Relaxed surfaces of LaAlSi2S6 (R3)

Miller indices refer to the conventional cell with roughly a = 6.3 Å, c = 20.4 Å. A slab's termination, or an adsorbate's site, needn't be the most stable one. Unless it was free, the lattice is the bulk crystal's, which may come from another functional.

A (0001) slab (2 Al, 2 La, 12 S and 4 Si atoms), relaxed in r2SCAN with the first 8 atoms held:
20
Lattice="6.3472 0 0 -3.1736 5.4968 0 0 0 25.6858" pbc="T T F"
Si 0 0 10.585
S 0.755 1.934 11.125
S -1.876 3.876 11.125
S 1.121 5.183 11.125
S 2.37 0.096 14.56
S 5.079 2.005 14.56
S 2.071 3.396 14.56
Si 0 3.665 15.082
S -0.798 1.925 7.816
S 1.905 3.844 7.816
S -1.108 5.225 7.816
Si 0 0 8.346
Al 0 3.665 9.441
La 3.174 1.832 9.519
Al 3.174 1.832 16.19
La 0 0 16.264
Si 0 3.665 17.324
S 3.931 0.1 17.868
S 1.294 2.043 17.868
S 4.295 3.355 17.868
